Relaxed structures: Ge/ZnS0.375Se0.625 on Ge(110)

Each layer is strained to the substrate's lattice, and an alloy is one quasirandom cell.

A superlattice of the two layers (Ge64S12Se20Zn32), relaxed in r2SCAN:
128
Lattice="7.9903 0 0 0 11.3 0 0 0 31.4446" pbc="T T T"
Ge 1.998 4.298 0.946
Ge 5.993 4.296 0.939
Ge 1.998 9.933 0.926
Ge 5.993 9.93 0.942
Ge 0.001 0.032 1.099
Ge 3.995 0.032 1.099
Ge 0.002 5.691 1.119
Ge 3.994 5.691 1.119
Ge 3.997 1.586 2.996
Ge 7.989 1.586 2.996
Ge 1.998 2.995 3.007
Ge 5.993 3 3.005
Ge 3.998 7.25 3.004
Ge 7.988 7.25 3.004
Ge 1.998 8.656 3.006
Ge 5.993 8.662 3.023
Ge 0 0.158 4.99
Ge 3.995 0.158 4.99
Ge 1.998 4.392 5.011
Ge 5.993 4.394 5.008
Ge 0.001 5.806 4.985
Ge 3.995 5.806 4.985
Ge 1.998 10.047 5.01
Ge 5.993 10.048 5.025
Ge 0.001 1.576 6.985
Ge 3.994 1.576 6.985
Ge 1.998 2.987 7.011
Ge 5.993 2.985 7.004
Ge 0.001 7.219 6.983
Ge 3.994 7.219 6.983
Ge 1.998 8.633 7.004
Ge 5.993 8.631 7.013
Ge 0 0.162 8.979
Ge 3.995 0.162 8.979
Ge 1.997 4.393 9.014
Ge 5.993 4.395 9.001
Ge 0 5.806 8.976
Ge 3.995 5.806 8.976
Ge 1.997 10.051 8.998
Ge 5.993 10.052 9.002
Ge 3.997 1.565 10.981
Ge 7.988 1.565 10.981
Ge 1.997 2.976 11.018
Ge 5.993 2.981 11.001
Ge 3.996 7.228 10.96
Ge 7.989 7.228 10.96
Ge 1.997 8.635 10.993
Ge 5.993 8.64 10.998
Ge 0.002 0.173 12.987
Ge 3.993 0.173 12.987
Ge 1.997 4.43 13
Ge 5.992 4.428 12.983
Ge 0 5.84 12.958
Ge 3.994 5.84 12.958
Ge 1.997 10.062 12.99
Ge 5.992 10.055 13.003
Ge 1.997 2.888 14.915
Ge 5.992 2.862 14.867
Ge 1.997 8.515 14.889
Ge 5.992 8.493 14.899
Ge 0.002 1.479 15.047
Ge 3.992 1.479 15.047
Ge 0.012 7.097 15.044
Ge 3.983 7.097 15.044
Zn 0.083 5.537 16.865
Zn 3.911 5.537 16.865
Zn 0.001 0.045 16.96
Zn 3.993 0.045 16.96
S 1.997 4.088 16.976
Se 5.992 4.12 16.999
Se 1.997 9.836 17.006
Se 5.992 9.831 16.99
S 0.02 1.317 18.946
S 3.974 1.317 18.946
Zn 1.997 2.647 18.896
Se 0.023 6.878 18.924
Se 3.971 6.878 18.924
Zn 5.992 8.25 18.879
Zn 5.992 2.58 18.96
Zn 1.997 8.326 18.965
S 1.997 4.068 20.785
S 5.992 4.069 20.785
Zn 0.002 5.359 20.825
Zn 3.992 5.359 20.825
S 1.997 9.786 20.795
Se 5.992 9.788 20.777
Zn 0.07 11.152 20.773
Zn 3.924 11.152 20.773
Se 0.019 1.309 22.74
Se 3.976 1.309 22.74
Zn 5.992 2.698 22.676
Zn 1.997 2.758 22.73
Se 0.02 6.892 22.739
Se 3.974 6.892 22.739
Zn 5.992 8.303 22.727
Zn 1.997 8.367 22.674
S 1.998 4.064 24.678
Se 5.993 4.074 24.69
Zn 0.074 5.427 24.696
Zn 3.921 5.427 24.696
Se 1.998 9.784 24.681
Se 5.993 9.786 24.674
Zn 0.003 11.217 24.749
Zn 3.993 11.217 24.749
S 0.021 1.314 26.631
S 3.975 1.314 26.631
Zn 1.998 2.65 26.572
Zn 5.993 2.587 26.647
Se 0.021 6.89 26.647
Se 3.975 6.89 26.647
Zn 5.993 8.278 26.588
Zn 1.998 8.344 26.655
S 1.998 4.049 28.457
S 5.993 4.048 28.48
Zn 0.001 5.327 28.53
Zn 3.995 5.327 28.53
S 1.998 9.79 28.482
Se 5.993 9.794 28.484
Zn 0.069 11.139 28.463
Zn 3.927 11.139 28.463
Se 0.01 1.341 30.43
Se 3.986 1.341 30.43
Se 0.011 6.941 30.419
Se 3.985 6.941 30.419
Zn 1.998 2.849 30.484
Zn 5.993 2.83 30.488
Zn 5.994 8.423 30.525
Zn 1.998 8.484 30.459
